Relaxed structures: YZn4In

In YZn4In, every Zn atom was replaced by Ag or Au. Each began in the structure of YZn4In, and the atoms and the lattice relaxed within its symmetry.

YZn4In (Cmmm), relaxed in PBEsol (VASP):
{"group": "Cmmm", "cell": {"a": 5.187, "b": 9.785, "c": 4.214}, "sites": [["In", "2c", 0, 0.5, 0.5], ["Y", "2a", 0, 0, 0], ["Zn", "4f", 0.25, 0.25, 0.5], ["Zn", "4i", 0, 0.3093, 0]]}

YAg4In (Cmmm), unstable to distortion according to a learned potential, relaxed in PBEsol (VASP):
{"group": "Cmmm", "cell": {"a": 5.466, "b": 9.523, "c": 4.663}, "sites": [["Ag", "4f", 0.25, 0.25, 0.5], ["Ag", "4i", 0, 0.3292, 0], ["In", "2c", 0, 0.5, 0.5], ["Y", "2a", 0, 0, 0]]}

YAu4In (Cmmm), unstable to distortion according to a learned potential, relaxed in r2SCAN (VASP):
{"group": "Cmmm", "cell": {"a": 5.6, "b": 9.403, "c": 4.759}, "sites": [["Au", "4f", 0.25, 0.25, 0.5], ["Au", "4i", 0, 0.3339, 0], ["In", "2c", 0, 0.5, 0.5], ["Y", "2a", 0, 0, 0]]}

YAu4In (Cmmm), unstable to distortion according to a learned potential, relaxed in PBEsol (VASP):
{"group": "Cmmm", "cell": {"a": 5.544, "b": 9.355, "c": 4.705}, "sites": [["Au", "4f", 0.25, 0.25, 0.5], ["Au", "4i", 0, 0.333, 0], ["In", "2c", 0, 0.5, 0.5], ["Y", "2a", 0, 0, 0]]}

YAu4In (Cmmm), held on the lattice of YZn4In, relaxed in r2SCAN (VASP):
{"group": "Cmmm", "cell": {"a": 5.236, "b": 9.863, "c": 4.232}, "sites": [["Au", "4f", 0.25, 0.25, 0.5], ["Au", "4i", 0, 0.3408, 0], ["In", "2c", 0, 0.5, 0.5], ["Y", "2a", 0, 0, 0]]}

YAu4In (Cmmm), held on the lattice of YZn4In, relaxed in PBEsol (VASP):
{"group": "Cmmm", "cell": {"a": 5.187, "b": 9.785, "c": 4.214}, "sites": [["Au", "4f", 0.25, 0.25, 0.5], ["Au", "4i", 0, 0.3403, 0], ["In", "2c", 0, 0.5, 0.5], ["Y", "2a", 0, 0, 0]]}
